Relaxed structures: In0.375Ga0.625As/Al0.1875Ga0.8125As0.625P0.375 on In0.125Ga0.875As(001)

Each layer is strained to the substrate's lattice, and an alloy is one quasirandom cell.

Bulk In0.375Ga0.625As, strained in its (001) plane (In0.375Ga0.625As), relaxed in r2SCAN+rVV10:
{"group": "Pm", "cell": {"a": 8.068, "b": 8.068, "c": 11.85, "beta": 90.0}, "sites": [["As", "1a", 0.2489, 0, 0.438], ["As", "1a", 0.2633, 0, 0.9325], ["As", "1a", 0.738, 0, 0.9288], ["As", "1a", 0.7493, 0, 0.4213], ["As", "1b", 0.2501, 0.5, 0.9416], ["As", "1b", 0.2628, 0.5, 0.4484], ["As", "1b", 0.7367, 0.5, 0.4318], ["As", "1b", 0.7498, 0.5, 0.9379], ["As", "2c", 0.5026, 0.2625, 0.6947], ["As", "2c", 0.5104, 0.25, 0.1757], ["As", "2c", 0.9887, 0.2631, 0.1853], ["As", "2c", 0.9989, 0.2499, 0.7046], ["Ga", "1a", 0.5046, 0, 0.0572], ["Ga", "1b", 0.5037, 0.5, 0.0581], ["Ga", "1b", 0.5056, 0.5, 0.5672], ["Ga", "1b", 0.9958, 0.5, 0.0589], ["Ga", "2c", 0.255, 0.2542, 0.8172], ["Ga", "2c", 0.7447, 0.2545, 0.3069], ["Ga", "2c", 0.7463, 0.2542, 0.817], ["In", "1a", 0.5057, 0, 0.5663], ["In", "1a", 0.9929, 0, 0.5668], ["In", "1a", 0.9971, 0, 0.0584], ["In", "1b", 0.9941, 0.5, 0.5672], ["In", "2c", 0.2541, 0.2551, 0.3083]]}

Bulk Al0.1875Ga0.8125As0.625P0.375, strained in its (001) plane (3 Al, 10 As, 13 Ga and 6 P atoms), relaxed in r2SCAN+rVV10:
32
Lattice="8.0681 0 0 0 8.0681 0 0 0 10.9011" pbc="T T T"
Al 8.062 0.003 0.598
Al 4.039 0.054 0.646
Ga 4.039 3.98 0.642
Ga 8.062 4.032 0.597
As 2.001 0.015 2.018
As 6.066 0.016 2.013
As 2.003 4.019 2.021
As 6.064 4.019 2.017
Ga 6.103 2.018 3.431
Ga 2.014 6.05 3.408
Ga 6.055 6.05 3.384
Ga 1.963 2.018 3.454
As 4.049 2.018 4.793
P 8.051 2.017 4.797
As 8.053 6.05 4.799
As 4.051 6.05 4.794
Al 8.018 0.051 6.147
Ga 8.019 3.982 6.145
Ga 4.085 0.003 6.193
Ga 4.086 4.032 6.192
As 2.004 0.014 7.51
P 6.066 0.013 7.522
As 2.004 4.02 7.511
P 6.067 4.02 7.52
Ga 6.1 6.047 8.816
Ga 2.016 2.019 8.92
Ga 6.054 2.021 8.857
Ga 1.967 6.048 8.879
P 4.047 2.018 10.196
P 8.056 2.019 10.197
As 4.046 6.049 10.202
P 8.054 6.05 10.199

A superlattice of the two layers (5 Al, 41 As, 34 Ga, 9 In and 7 P atoms), relaxed in r2SCAN:
96
Lattice="8.0681 0 0 0 8.0681 0 0 0 34.1247" pbc="T T T"
Ga 0.002 4.034 0.681
Ga 4.031 4.065 0.716
Ga 4.031 8.025 0.732
In 0.003 0.005 0.751
As 2.011 4.111 2.1
As 6.056 4.111 2.094
As 2.129 7.973 2.234
As 5.94 7.973 2.228
In 2.061 2.052 3.68
In 6.005 2.052 3.676
Ga 2.044 5.999 3.655
Ga 6.022 6 3.652
As 8.067 6.038 5.016
As 4.034 5.936 5.124
As 8.067 2.004 5.206
As 4.035 2.12 5.334
In -0.001 4.073 6.728
Ga 4.034 4.079 6.733
In 4.033 8.013 6.727
In 8.067 8.007 6.732
As 2.12 4.055 8.241
As 5.947 4.055 8.24
As 2.019 8.059 8.359
As 6.047 8.059 8.358
Ga 2.054 2.059 9.689
Ga 6.012 2.059 9.688
Ga 2.054 6.02 9.687
Ga 6.013 6.02 9.685
As 8.067 2.136 11.044
As 8.067 5.947 10.998
As 4.035 6.047 11.121
As 4.034 2.02 11.166
Ga 4.035 4.065 12.548
Ga 8.066 4.076 12.53
Ga 4.035 8.035 12.55
In 8.066 8.048 12.506
As 2.014 4.124 13.936
As 6.054 4.122 13.942
As 2.101 7.977 14.017
As 5.966 7.978 14.024
In 2.032 2.04 15.481
In 6.036 2.04 15.492
Ga 2.037 6.027 15.472
Ga 6.03 6.027 15.48
As 4.029 6.033 16.931
As 0.004 6.054 16.879
As 0.006 2.02 17.075
As 4.029 2.03 17.108
Ga 0.006 4.084 18.367
Ga 4.027 4.069 18.417
Al 0.007 8.027 18.366
Al 4.027 8.035 18.389
As 2.002 4.056 19.802
As 6.065 4.055 19.774
As 2.007 8.045 19.788
As 6.06 8.045 19.758
Ga 6.096 2.015 21.149
Ga 1.97 2.016 21.187
Ga 2.01 6.052 21.213
Ga 6.058 6.052 21.173
As 4.052 2.017 22.534
P 8.048 2.015 22.525
As 4.053 6.051 22.574
As 8.05 6.052 22.585
Ga 4.088 0.01 23.949
Al 8.017 0.062 23.898
Ga 4.088 4.024 23.947
Ga 8.018 3.971 23.897
As 2.001 0.02 25.257
P 6.07 0.019 25.269
As 2.003 4.015 25.263
P 6.069 4.015 25.272
Ga 6.057 2.017 26.602
Ga 6.103 6.05 26.559
Ga 1.964 6.052 26.625
Ga 2.015 2.016 26.67
P 4.051 2.009 27.928
P 8.053 2.016 27.942
As 4.05 6.058 27.943
P 8.051 6.052 27.95
Al 8.057 0.01 29.247
Ga 8.057 4.025 29.241
Al 4.046 0.061 29.294
Ga 4.045 3.973 29.255
As 2.02 4.008 30.628
As 2.001 0.033 30.653
As 6.067 0.033 30.677
As 6.048 4.008 30.651
Ga 2.028 6.042 31.989
Ga 6.039 6.041 32.004
Ga 1.974 2.034 32.095
Ga 6.094 2.034 32.111
As 0.003 5.976 33.345
P 0.004 2.1 33.438
As 4.03 6.049 33.405
As 4.03 2.011 33.488
